Relaxed structures from a DFT study of ring-C6 adsorbed on Al-terminated θ-CuAl2(001)

They can include metastable forms and reference structures, such as a clean host or a free molecule. Learned potentials proposed many of the starting structures, and made any amorphous part.

A slab (Al64C6Cu24), relaxed in rev-vdW-DF2 with the first 48 atoms held:
94
Lattice="12.0884 0 0 0 12.0884 0 0 0 22.5" pbc="T T F"
Al 3.979 0.957 6
Al 10.023 0.957 6
Al 0.957 2.065 6
Al 7.001 2.065 6
Al 5.088 3.979 6
Al 11.132 3.979 6
Al 2.065 5.088 6
Al 8.11 5.088 6
Al 3.979 7.001 6
Al 10.023 7.001 6
Al 0.957 8.11 6
Al 7.001 8.11 6
Al 5.088 10.023 6
Al 11.132 10.023 6
Al 2.065 11.132 6
Al 8.11 11.132 6
Cu 0 0 7.218
Cu 6.044 0 7.218
Cu 3.022 3.022 7.218
Cu 9.066 3.022 7.218
Cu 0 6.044 7.218
Cu 6.044 6.044 7.218
Cu 3.022 9.066 7.218
Cu 9.066 9.066 7.218
Al 2.065 0.957 8.435
Al 8.11 0.957 8.435
Al 5.088 2.065 8.435
Al 11.132 2.065 8.435
Al 0.957 3.979 8.435
Al 7.001 3.979 8.435
Al 3.979 5.088 8.435
Al 10.023 5.088 8.435
Al 2.065 7.001 8.435
Al 8.11 7.001 8.435
Al 5.088 8.11 8.435
Al 11.132 8.11 8.435
Al 0.957 10.023 8.435
Al 7.001 10.023 8.435
Al 3.979 11.132 8.435
Al 10.023 11.132 8.435
Cu 0 0 9.653
Cu 6.044 0 9.653
Cu 3.022 3.022 9.653
Cu 9.066 3.022 9.653
Cu 0 6.044 9.653
Cu 6.044 6.044 9.653
Cu 3.022 9.066 9.653
Cu 9.066 9.066 9.653
Al 8.167 5.087 10.71
Al 3.828 6.822 10.702
Al 10.045 0.927 10.822
Al 3.981 1.001 10.842
Al 5.077 3.95 10.817
Al 10.018 7.052 10.814
Al 7.146 8.07 10.835
Al 11.141 9.99 10.808
Al 5.149 10.096 10.801
Al 8.136 11.104 10.846
Al 1.023 2.014 10.869
Al 7.013 2.093 10.851
Al 11.157 3.901 10.859
Al 1.953 5.015 10.853
Al 0.94 8.079 10.852
Al 2.109 11.141 10.916
Cu 6.134 5.918 11.942
Cu 3.026 9.009 12.021
Cu 6.13 0.052 12.119
Cu 9.106 3.037 12.144
Cu 11.846 5.963 12.174
Cu 0.075 11.965 12.195
Cu 3.073 3.189 12.251
Cu 8.997 8.961 12.326
Al 5.204 8.059 12.519
Al 8.254 0.902 13.105
Al 11.173 1.973 13.149
Al 9.579 5.417 13.077
Al 11.305 8.304 13.082
Al 2.065 1.04 13.201
Al 5.167 2.171 13.171
Al 0.871 3.902 13.203
Al 7.094 4.021 13.191
Al 1.753 6.72 13.192
Al 10.049 11.068 13.167
Al 7.046 10.161 13.32
Al 4.114 11.567 13.314
Al 4.428 5.099 13.479
Al 1.241 9.964 13.502
Al 7.487 7.027 13.733
C 3.024 9.058 14.209
C 4.254 9.801 14.202
C 3.145 7.604 14.307
C 5.55 9.172 14.355
C 4.412 6.95 14.463
C 5.654 7.731 14.541

A slab (Al64C6Cu24), relaxed in rev-vdW-DF2 with the first 48 atoms held:
94
Lattice="12.0884 0 0 0 12.0884 0 0 0 22.5" pbc="T T F"
Al 3.979 0.957 6
Al 10.023 0.957 6
Al 0.957 2.065 6
Al 7.001 2.065 6
Al 5.088 3.979 6
Al 11.132 3.979 6
Al 2.065 5.088 6
Al 8.11 5.088 6
Al 3.979 7.001 6
Al 10.023 7.001 6
Al 0.957 8.11 6
Al 7.001 8.11 6
Al 5.088 10.023 6
Al 11.132 10.023 6
Al 2.065 11.132 6
Al 8.11 11.132 6
Cu 0 0 7.218
Cu 6.044 0 7.218
Cu 3.022 3.022 7.218
Cu 9.066 3.022 7.218
Cu 0 6.044 7.218
Cu 6.044 6.044 7.218
Cu 3.022 9.066 7.218
Cu 9.066 9.066 7.218
Al 2.065 0.957 8.435
Al 8.11 0.957 8.435
Al 5.088 2.065 8.435
Al 11.132 2.065 8.435
Al 0.957 3.979 8.435
Al 7.001 3.979 8.435
Al 3.979 5.088 8.435
Al 10.023 5.088 8.435
Al 2.065 7.001 8.435
Al 8.11 7.001 8.435
Al 5.088 8.11 8.435
Al 11.132 8.11 8.435
Al 0.957 10.023 8.435
Al 7.001 10.023 8.435
Al 3.979 11.132 8.435
Al 10.023 11.132 8.435
Cu 0 0 9.653
Cu 6.044 0 9.653
Cu 3.022 3.022 9.653
Cu 9.066 3.022 9.653
Cu 0 6.044 9.653
Cu 6.044 6.044 9.653
Cu 3.022 9.066 9.653
Cu 9.066 9.066 9.653
Al 5.156 3.929 10.726
Al 10.018 0.922 10.824
Al 7.046 2.04 10.789
Al 0.969 2.083 10.806
Al 11.152 3.961 10.796
Al 3.93 7.029 10.833
Al 9.965 6.951 10.812
Al 0.944 8.114 10.783
Al 6.966 8.135 10.771
Al 5.072 10.031 10.811
Al 11.134 10.015 10.815
Al 2.102 11.174 10.804
Al 4.013 0.996 10.91
Al 8.059 5.009 10.903
Al 1.984 5.067 10.906
Al 8.086 11.103 10.876
Cu 6.016 6.086 12.008
Cu 12.084 0.029 12.123
Cu 3.053 3.045 12.15
Cu 9.099 2.959 12.113
Cu 12.029 6.031 12.137
Cu 9.006 9.025 12.147
Cu 3.03 9.064 12.132
Cu 6.045 0.001 12.194
Al 3.866 5.211 12.866
Al 5.518 2.408 13.049
Al 8.207 0.867 13.121
Al 11.277 2.212 13.078
Al 9.957 5.038 13.133
Al 8.072 6.941 13.12
Al 11.126 8.178 13.075
Al 6.746 9.776 13.081
Al 0.946 10.063 13.096
Al 3.9 11.185 13.124
Al 2.062 0.994 13.158
Al 10.034 11.084 13.156
Al 1.709 7.333 13.294
Al 0.963 4.111 13.514
Al 4.901 7.888 13.45
Al 6.531 4.727 14.013
C 2.75 6.181 14.562
C 4.161 6.407 14.7
C 2.109 4.904 14.972
C 5.041 5.352 15.256
C 2.99 4.296 15.838
C 4.239 4.468 15.967
